Relaxed point defects in ZrIn4Se2S6 (R3m)

Each is one defect in a periodic cell, named by the atoms that it adds and removes. Nearby atoms may have rearranged, and its site needn't be the most stable one. Unless it was free, the lattice is the bulk crystal's, which may come from another functional.

One interstitial Ag atom (AgIn16S24Se8Zr4), relaxed in r2SCAN+rVV10 with the lattice free:
53
Lattice="7.6866 4.4379 -6.2419 7.6866 -4.4379 6.2419 0 -8.8758 -6.2419" pbc="T T T"
S 5.876 -5.428 -10.756
S 9.407 -5.395 -10.776
S 7.67 -2.386 -10.776
In 9.641 -3.255 -9.121
Se 7.597 -4.434 -7.808
S 5.877 -7.83 -7.696
S 9.518 -7.78 -7.647
S 13.448 -7.78 -7.647
S 11.483 -4.345 -7.615
S 5.66 -1.097 -7.647
S 9.618 -1.114 -7.615
S 7.625 2.305 -7.647
Ag 3.796 -6.629 -7.102
In 7.648 -4.405 -5.188
Se 11.483 -6.603 -4.642
Se 7.662 0.015 -4.642
S 9.404 -9.866 -4.514
S 5.872 -9.833 -4.534
S 7.609 -6.824 -4.534
Se 3.796 -6.629 -4.474
S 2.059 -3.229 -4.534
S 5.533 -3.229 -4.534
S 9.731 -3.202 -4.524
S 13.235 -3.202 -4.524
S 3.796 -0.154 -4.514
S 11.483 -0.168 -4.524
In 9.65 -7.605 -3.009
In 13.316 -7.605 -3.009
In 11.483 -4.543 -2.969
In 5.877 -1.071 -3.009
In 9.446 -1.015 -2.969
In 7.71 2.104 -3.009
In 5.639 -7.692 -2.879
In 3.796 -4.501 -2.879
Se 7.683 -8.872 -1.566
Se 11.483 -2.191 -1.588
Se 3.796 -2.141 -1.566
S 9.403 -12.268 -1.454
S 11.483 -8.664 -1.454
S 5.662 -5.552 -1.373
S 9.62 -5.535 -1.406
S 7.655 -2.132 -1.406
Zr 3.796 -6.629 -0.141
Zr 11.483 -6.527 -0.117
Zr 7.728 -0.023 -0.117
Zr 15.238 -0.023 -0.117
In 11.483 -2.191 1.014
In 7.631 -8.843 1.054
In 3.796 -2.2 1.054
Se 7.618 -4.423 1.6
In 9.402 -5.509 3.233
In 7.569 -2.334 3.233
In 5.833 -5.453 3.273
